Relaxed structures: amorphous Hf67Si28Al5 oxynitride with 50% N

A learned potential made each cell by melting and quenching, and DFT then relaxed it at 0 K.

A cell of the glass, with its volume free (Al2Hf25N30O30Si11), relaxed in r2SCAN+rVV10:
98
Lattice="10.7035 0 0 0 10.7035 0 0 0 10.7035" pbc="T T T"
O 10.225 9.412 0.029
N 1.081 4.294 0.057
N 9.998 1.6 0.213
N 3.376 6.489 0.291
Hf 1.76 7.796 0.341
O 6.602 0.258 0.379
Hf 3.105 4.158 0.377
N 7.245 7.887 0.403
O 9.38 4.733 0.571
N 6.909 3.62 0.743
Hf 9.204 7.919 1.095
Si 0.2 5.031 1.314
O 4.728 9.05 1.311
Hf 0.11 0.172 1.593
O 4.395 2.495 1.565
Hf 8.841 2.881 1.616
N 0.289 6.746 1.616
Si 6.133 8.212 1.629
N 1.685 9.372 1.664
Si 5.987 2.987 1.978
Si 3.865 6.507 1.977
Al 6.367 0.261 2.189
O 5.472 6.802 2.203
N 1.865 1.36 2.253
N 3.442 4.901 2.252
N 7.071 1.896 2.706
N 0.013 4.195 2.734
N 6.927 9.299 2.697
Si 3.442 1.711 2.765
N 9.771 9.337 2.778
Hf 3.415 9.493 2.761
O 9.909 1.543 2.907
O 8.213 4.307 3.13
O 8.439 7.159 3.075
N 2.974 7.443 3.16
N 4.532 0.521 3.371
O 5.563 3.858 3.413
Hf 0.841 8.31 3.483
Hf 0.777 2.53 3.632
Si 8.276 8.803 3.59
Si 3.965 4.305 3.687
Hf 9.619 5.613 3.898
N 3.105 2.864 4.011
Hf 7.322 3.381 4.612
N 2.131 9.521 4.743
N 10.522 7.258 4.883
N 4.866 8.792 5.04
N 3.777 5.235 5.056
O 0.841 4.263 5.259
Hf 3.382 7.476 5.329
N 7.972 9.041 5.256
O 8.199 1.851 5.377
Hf 4.352 0.033 5.525
O 1.022 1.736 5.498
N 8.858 4.687 5.67
Hf 2.52 3.281 5.956
N 6.331 4.38 6.281
Hf 8.167 0.235 6.384
Si 4.819 5.12 6.407
Hf 9.499 8.139 6.421
Hf 1.343 0.013 6.456
Hf 6.227 8.404 6.54
N 10.057 10.227 6.512
Al 10.44 4.458 6.589
N 3.372 1.544 6.692
O 6.042 10.635 6.698
O 7.686 6.853 6.83
Si 7.736 5.175 6.874
N 4.912 6.735 6.878
O 2.434 6.959 7.201
O 3.182 9.72 7.155
O 3.813 4.134 7.349
O 10.496 6.183 7.358
Si 1.037 7.118 7.937
O 0.37 8.579 7.915
N 0.195 3.63 8.127
N 8.022 9.082 8.192
O 8.373 0.853 8.391
O 0.873 0.593 8.498
Hf 4.111 2.285 8.525
N 8.169 4.939 8.522
N 5.323 8.708 8.624
Si 3.852 9.625 8.636
O 6.117 2.156 8.769
Hf 9.853 10.216 8.84
Hf 4.225 6.945 8.907
Hf 6.55 0.05 9.177
O 4.37 0.336 9.203
Hf 7.536 7.281 9.218
Hf 10.157 5.167 9.38
O 5.899 6.042 9.415
O 1.151 6.556 9.433
O 2.835 8.685 9.486
Hf 0.711 2.337 9.611
Hf 6.556 4.029 9.563
O 4.524 4.029 9.702
O 2.687 2.35 9.936
O 9.389 7.056 9.883

A cell of the glass, with its volume free (Al2Hf26N30O30Si10), relaxed in r2SCAN+rVV10:
98
Lattice="10.6912 0 0 0 10.6912 0 0 0 10.6912" pbc="T T T"
O 3.323 5.276 0.031
N 0.191 0.855 0.067
N 3.139 0.279 0.166
N 8.945 6.389 0.177
Hf 0.238 7.331 0.451
Hf 7.817 8.289 0.558
Si 3.017 9.352 0.669
Hf 9.087 1.769 0.831
Hf 4.382 6.708 0.752
Hf 1.788 1.985 0.876
N 0.144 3.478 0.958
Hf 5.302 0.334 1.063
O 9.687 8.839 1.168
N 1.615 8.73 1.375
O 5.767 5.238 1.54
O 4.231 9.414 1.95
N 0.936 6.145 1.951
N 6.938 1.184 2.052
Si 0.822 4.46 2.203
O 6.959 8.922 2.386
Hf 0.21 10.059 2.402
O 2.201 3.575 2.493
O 1.71 1.027 2.61
O 4.523 1.877 2.574
N 9.563 0.969 2.723
N 4.042 6.764 2.79
Si 6.065 2.202 3.132
Hf 2.099 7.52 3.186
O 6.726 3.664 3.309
Hf 5.31 5.147 3.502
O 10.602 4.201 3.603
Hf 5.251 8.415 3.623
Hf 7.825 10.672 3.62
N 9.375 9.171 3.992
Hf 2.815 2.146 4.061
N 1.305 9.468 4.083
Hf 10.082 2.204 4.275
O 4.37 3.633 4.501
N 6.312 6.724 4.51
O 6.279 1.438 4.604
N 1.521 6.559 4.85
N 3.656 0.465 4.986
N 3.652 8.445 4.979
N 6.533 9.502 4.978
Hf 8.093 8.027 5.075
Si 2.634 9.802 5.119
N 0.876 1.427 5.291
Hf 10.672 5.448 5.285
N 8.86 0.875 5.359
Hf 10.535 10.039 5.616
O 2.461 3.296 5.842
O 9.875 3.496 5.943
Al 2.883 7.06 5.943
Hf 5.407 0.268 5.963
O 4.248 5.915 6.014
N 8.869 6.172 5.969
Si 5.848 6.351 6.139
O 6.258 4.72 6.336
Hf 4.255 3.807 6.608
O 1.783 9.673 6.573
Hf 8.18 4.303 6.802
N 9.151 8.733 6.764
Si 8.453 1.158 6.965
Hf 0.918 2.805 7.072
O 0.813 5.043 7.083
O 4.707 1.921 7.316
N 6.396 7.375 7.368
N 7.657 2.494 7.46
O 7.316 10.647 7.469
N 2.451 7.194 7.697
N 9.81 0.381 7.906
Hf 8.351 7.118 8.012
Si 8.65 9.765 8.047
O 4.073 9.917 8.046
N 3.002 4.437 8.218
Si 1.828 5.74 8.221
Al 2.399 8.927 8.159
O 1.626 1.271 8.369
O 10.446 3.264 8.648
O 8.286 5.154 8.571
Hf 3.652 1.071 8.986
Hf 5.473 8.536 9.122
O 1.025 9.493 9.139
Si 0.414 0.334 9.151
N 8.289 8.738 9.269
Hf 6.942 2.373 9.371
N 5.579 4.078 9.488
O 0.776 5.993 9.527
Si 3.888 4.169 9.684
O 5.377 1.295 9.976
O 8.088 0.898 10.098
Hf 9.927 4.489 10.087
O 3.173 2.766 10.203
N 3.667 8.276 10.179
N 6.172 7.07 10.375
O 6.221 9.65 10.591
N 8.176 3.47 10.686
Hf 6.978 5.174 10.659

A cell of the glass, with its volume free (Al2Hf25N30O30Si11), relaxed in r2SCAN+rVV10:
98
Lattice="10.7007 0 0 0 10.7007 0 0 0 10.7007" pbc="T T T"
O 7.896 0.941 0.046
Hf 3.172 6.812 0.34
O 10.273 0.138 0.375
N 6.927 4.103 0.433
N 6.881 6.766 0.802
O 1.804 9.117 0.804
N 5.699 0.042 0.998
Hf 6.29 2.295 0.986
Hf 3.294 3.09 1.294
O 10.072 8.299 1.285
O 3.867 5.13 1.434
Hf 3.776 9.678 1.42
O 9.529 2.731 1.504
O 3.16 1.011 1.628
Hf 10.634 4.406 1.797
O 9.179 5.799 1.771
O 1.376 6.173 1.939
Hf 9.246 0.908 2.035
Hf 5.968 5.208 2.166
Hf 8.238 7.582 2.173
N 3.677 7.656 2.31
O 7.855 9.657 2.449
N 5.129 3.035 2.507
Hf 1.106 8.139 2.559
Si 6.464 10.529 2.56
N 1.75 3.587 2.806
N 7.149 1.347 3.017
Hf 1.964 0.88 3.215
N 2.359 9.697 3.343
O 5.151 9.888 3.284
O 10.677 1.098 3.386
Hf 2.698 5.547 3.43
O 6.948 6.595 3.404
O 10.066 7.78 3.69
Si 6.171 2.605 3.806
O 10.015 4.293 3.829
O 4.623 5.359 3.933
N 7.049 4.042 4.022
Hf 3.925 8.487 4.167
N 2.061 7.286 4.475
Hf 0.81 3.147 4.677
N 2.46 1.759 4.996
Al 8.642 4.182 4.951
O 5.35 2.208 5.224
Hf 6.181 5.787 5.215
Si 9.821 7.723 5.281
O 5.557 7.794 5.343
N 1.945 4.608 5.492
N 8.231 7.886 5.646
O 6.348 10.137 5.942
O 9.758 3.116 6.02
O 10.373 6.234 6.004
Si 1.81 8.08 5.967
O 2.888 9.307 6.063
Hf 3.783 3.361 6.202
O 7.885 5.18 6.201
Si 6.791 8.61 6.201
N 0.201 8.692 6.196
N 10.586 0.651 6.578
Si 1.157 5.665 6.561
Hf 2.06 0.664 6.691
N 4.66 5.23 6.657
O 7.848 1.612 6.919
Si 9.426 1.799 6.963
Hf 5.943 1.009 7.085
N 2.261 6.873 7.129
Si 10.59 9.869 7.437
N 2.158 2.563 7.606
Hf 8.381 6.699 7.589
Si 3.873 6.31 7.69
N 4.958 2.803 7.828
O 4.548 7.792 7.817
N 7 8.144 7.808
N 3.824 0.235 7.892
O 0.695 5.047 8.041
N 1.279 9.801 8.422
Hf 3.223 9.11 8.536
O 9.433 9.929 8.634
O 9.725 2.049 8.664
O 6.265 0.364 8.939
N 7.113 5.68 8.866
Hf 3.543 1.905 9.077
Hf 0.715 3.202 9.094
Hf 5.577 4.294 9.203
N 9.668 7.075 9.188
N 4.15 5.784 9.36
Si 0.282 6.045 9.439
Hf 6.052 7.574 9.532
Al 9.317 0.645 9.707
N 1.499 7.087 9.919
Hf 0.171 8.776 10.199
N 4.204 8.588 10.339
O 7.302 9.017 10.314
N 2.008 2.665 10.42
N 10.472 4.683 10.351
Si 6.695 10.471 10.36
N 4.748 2.756 10.493
Hf 8.284 5.48 10.573

A cell of the glass, with its volume free (Al2Hf26N30O30Si10), relaxed in r2SCAN+rVV10:
98
Lattice="10.8075 0 0 0 10.8075 0 0 0 10.8075" pbc="T T T"
Al 2.013 9.244 0.214
Si 9.698 10.501 0.379
O 4.259 3.011 0.527
N 5.911 5.255 0.71
N 5.172 0.491 0.843
N 7.109 2.355 0.814
O 0.75 5.251 0.752
N 9.12 9.048 1.032
O 1.344 7.61 1.061
Hf 2.2 3.592 1.245
Si 5.423 2.081 1.295
N 8.84 4.66 1.379
O 6.639 8.261 1.622
N 9.815 0.838 1.681
Hf 7.393 6.405 1.718
O 2.876 9.521 1.795
Hf 4.948 9.367 1.899
Hf 8.892 2.631 2.085
O 2.544 1.852 2.426
N 0.171 3.131 2.585
Hf 10.492 5.239 2.589
Si 9.558 8.629 2.558
N 9.27 6.967 2.702
O 4.087 7.409 2.728
Hf 0.723 1.114 2.815
O 5.292 2.245 2.911
O 3.354 4.355 2.862
Hf 2.126 7.903 2.999
O 0.322 9.115 2.993
Hf 4.736 5.699 3.634
O 1.317 6.086 3.649
O 6.729 6.083 3.627
O 5.548 10.255 3.574
O 7.886 3.045 3.796
O 8.924 9.077 4.069
Hf 3.367 2.702 4.162
Al 6.273 2.637 4.298
N 9.688 5.081 4.54
Hf 8.623 6.887 4.748
N 0.965 0.494 4.835
N 2.207 8.58 4.939
N 5.023 3.755 5.027
Si 5.533 0.068 5.06
Hf 10.766 9.327 5.088
N 4.036 0.843 5.406
N 1.892 3.407 5.374
N 6.669 1.305 5.547
N 4.285 6.454 5.466
O 9.402 1.671 5.617
Hf 8.646 3.848 5.628
Hf 0.796 5.188 5.569
N 10.358 7.424 5.771
Si 3.039 7.46 6.092
O 5.845 9.659 6.085
Hf 2.603 10.232 6.225
Hf 0.742 1.996 6.287
O 7.599 7.759 6.286
Si 8.127 1.044 6.38
N 7.325 5.11 6.551
Hf 5.194 5.028 6.675
N 1.879 6.41 6.815
O 8.299 10.296 6.817
N 10.333 3.818 6.873
Si 7.104 9.156 6.938
O 0.665 9.569 7.063
Hf 4.249 1.851 7.342
N 3.511 8.673 7.251
N 2.348 1.155 7.525
Hf 0.433 7.602 7.62
O 8.174 2.054 7.777
O 4.111 3.754 7.943
Hf 7.507 6.601 8.132
Si 9.649 3.003 8.213
O 10.642 1.703 8.321
O 9.541 6.627 8.258
N 6.775 8.567 8.47
N 5.354 6.123 8.568
N 5.236 0.747 8.794
Hf 4.584 7.997 8.861
O 6.307 3.394 9.263
Hf 1.368 0.93 9.437
N 9.242 3.917 9.519
O 0.823 6.563 9.472
Hf 7.044 1.409 9.618
Hf 4.681 4.599 9.922
O 2.993 10.527 10.02
O 2.872 7.794 10.086
N 8.348 10.759 10.08
Hf 9.876 5.743 10.152
Si 4.629 10.7 10.163
N 7.999 6.676 10.335
O 1.606 2.482 10.549
Hf 7.413 8.847 10.525
N 5.222 9.121 10.495
N 0.49 10.244 10.539
Hf 7.444 4.213 10.699
Si 1.88 6.53 10.724
O 2.973 5.287 10.796

A cell of the glass, with its volume free (Al2Hf25N30O30Si11), relaxed in r2SCAN+rVV10:
98
Lattice="10.6393 0 0 0 10.6393 0 0 0 10.6393" pbc="T T T"
Hf 7.334 7.665 0.088
O 9.248 8.427 0.143
N 6.893 2.986 0.537
O 10.586 10.547 0.536
Si 8.454 2.212 0.747
N 9.808 3.251 0.77
O 1.135 8.324 0.839
Hf 0.797 1.602 1.024
O 7.384 6.017 1.128
N 2.637 0.733 1.217
O 4.231 3.276 1.23
Hf 3.05 8.823 1.184
Hf 6.544 10.591 1.153
N 1.061 5.026 1.288
Al 9.255 9.718 1.533
O 4.786 9.771 1.605
Si 5.752 2.985 1.81
N 8.442 0.922 1.931
N 7.439 8.901 1.89
N 3.151 7.003 2.067
Si 10.287 4.108 2.249
Hf 0.832 6.912 2.243
O 5.587 1.433 2.349
Hf 2.634 3.908 2.31
N 0.792 2.875 2.76
Hf 7.592 5.291 2.906
N 9.993 8.766 2.939
Hf 3.791 0.476 3.001
N 9.833 5.614 2.983
O 8.683 3.451 3.101
O 6.036 3.892 3.091
Si 4.089 6.484 3.338
O 5.72 6.548 3.45
N 2.409 9.465 3.439
N 3.464 4.952 3.82
N 3.135 2.257 3.861
Hf 8.081 8.559 3.93
Hf 8.571 1.679 4.115
O 1.163 6.984 4.254
O 10.532 0.668 4.366
Hf 0.524 9.348 4.451
N 4.754 10.001 4.507
O 7.789 10.521 4.49
N 7.955 6.475 4.577
Hf 1.239 2.197 4.731
Si 3.426 9.032 4.788
O 3.844 7.363 4.863
O 6.694 2.161 5.13
Hf 10.009 6.286 5.111
Hf 4.641 3.039 5.174
N 0.757 4.145 5.459
Hf 2.407 5.445 5.536
Hf 6.192 6.72 5.588
N 9.734 8.351 5.612
Hf 6.165 0.04 5.801
N 5.623 4.683 5.857
N 6.906 8.595 5.907
N 9.207 2.517 6.036
O 2.576 9.492 6.13
O 4.616 1.353 6.437
O 1.946 1.491 6.487
Hf 7.43 3.828 6.503
Si 10.241 3.743 6.689
N 3.339 4.017 6.684
O 1.198 6.519 6.73
N 9.254 5.154 6.822
Al 3.357 0.216 7.116
Hf 8.54 9.001 7.128
N 7.386 0.142 7.601
N 6.844 5.717 7.649
Hf 4.827 5.034 7.937
N 4.87 9.641 7.905
Hf 2.16 2.879 8.003
N 3.635 6.847 7.95
Hf 8.995 1.484 8.088
N 0.059 3.072 8.212
Si 8.45 5.926 8.169
Si 1.956 6.535 8.179
O 9.999 10.194 8.207
N 7.334 2.896 8.257
O 8.546 7.561 8.474
O 2.886 1.015 8.68
O 1.869 5.007 8.826
Si 4.388 8.192 8.797
Si 6.15 10.447 8.76
O 0.977 7.452 9.033
N 4.662 3.476 9.247
Si 6.202 2.723 9.515
O 9.213 5.396 9.508
O 5.583 7.442 9.667
N 5.64 1.066 9.835
Hf 0.132 9.039 9.766
O 3.292 8.795 9.855
O 8.694 1.38 10.002
Hf 0.239 4.456 10.023
O 6.903 9.601 9.979
O 1.785 2.761 10.273
Hf 3.699 1.715 10.355

A cell of the glass, with its volume free (AlHf27N31O31Si11), relaxed in r2SCAN+rVV10:
101
Lattice="10.837 0 0 0 10.837 0 0 0 10.837" pbc="T T T"
O 10.535 9.694 0.04
Hf 4.17 9.942 0.052
N 8.654 7.448 0.222
O 6.559 9.698 0.24
O 3.09 6.043 0.401
O 2.937 3.289 0.477
N 5.948 6.693 0.528
Hf 1.288 10.823 0.481
O 5.721 3.188 0.676
Hf 4.715 5.091 0.932
O 4.817 0.854 1.05
Si 9.777 8.549 1.078
N 7.44 1.094 1.25
Si 7.546 6.587 1.191
N 9.801 3.076 1.324
Hf 1.11 2.997 1.544
O 7.767 4.982 1.462
N 0.381 7.719 1.471
O 2.779 9.647 1.533
Si 5.977 1.88 1.708
N 0.625 0.904 2.146
N 9.054 9.65 2.141
Si 8.914 4.175 2.376
O 1.618 4.861 2.425
Hf 7.054 9.591 2.376
Hf 9.315 0.963 2.58
O 7.321 7.473 2.616
N 4.748 5.13 2.97
Hf 0.665 6.454 3.009
N 9.706 5.459 3.161
N 5.588 2.117 3.285
Hf 3.031 9.139 3.427
O 1.951 2.772 3.467
N 5.162 8.957 3.534
N 8.244 3.112 3.553
Hf 5.713 6.768 3.738
O 7.572 0.069 3.797
O 3.305 0.432 3.845
N 2.527 7.149 3.933
Hf 3.058 4.472 3.956
Hf 1.253 1.05 4.226
Si 4.489 1.426 4.377
O 1.311 9.788 4.397
N 10.072 1.307 4.463
Hf 6.377 3.486 4.79
N 7.044 5.488 4.8
Si 8.985 2.458 5.005
N 4.112 2.943 5.128
Hf 9.245 5.617 5.148
O 0.333 6.449 5.147
Si 7.06 0.378 5.338
N 5.346 0.442 5.494
Al 5.328 9.251 5.466
Si 1.977 6.718 5.562
O 5.374 7.43 5.626
N 7.577 1.907 5.809
N 2.819 5.237 5.865
N 9.532 3.756 5.988
N 7.057 9.695 6.2
O 1.561 0.882 6.307
Hf 0.939 9.698 6.415
N 8.495 7.03 6.609
N 1.983 7.97 6.675
Hf 6.502 6.188 6.767
O 4.106 9.5 6.805
N 9.82 9.539 6.796
Si 8.326 8.756 6.86
Hf 3.812 3.726 6.98
N 5.912 4.164 6.968
Si 9.762 3.579 7.639
Hf 5.16 0.219 7.671
N 3.891 1.742 7.957
O 2.043 3.482 8.117
O 10.22 5.047 8.131
O 10.57 2.268 8.166
O 5.175 7.025 8.186
Hf 3.423 8.014 8.17
Hf 1.762 1.417 8.335
O 0.956 10.338 8.443
N 8.085 8.633 8.604
Hf 9.177 6.618 8.744
O 8.488 3.249 8.764
O 2.445 6.312 8.792
Hf 6.555 3.953 8.855
N 7.271 5.807 8.892
Hf 9.889 9.683 8.902
O 5.025 9.317 9.122
O 10.775 7.793 9.21
N 6.136 1.133 9.422
O 4.528 4.118 9.416
Hf 6.455 7.802 9.641
Hf 2.299 4.592 9.734
O 8.735 0.424 9.866
O 2.713 8.617 10.026
N 2.996 0.485 10.067
Hf 4.336 2.077 10.153
Hf 9.676 2.261 10.207
N 0.776 1.824 10.422
Si 7.186 0.384 10.535
O 0.654 5.159 10.616
Hf 1.371 7.149 10.575
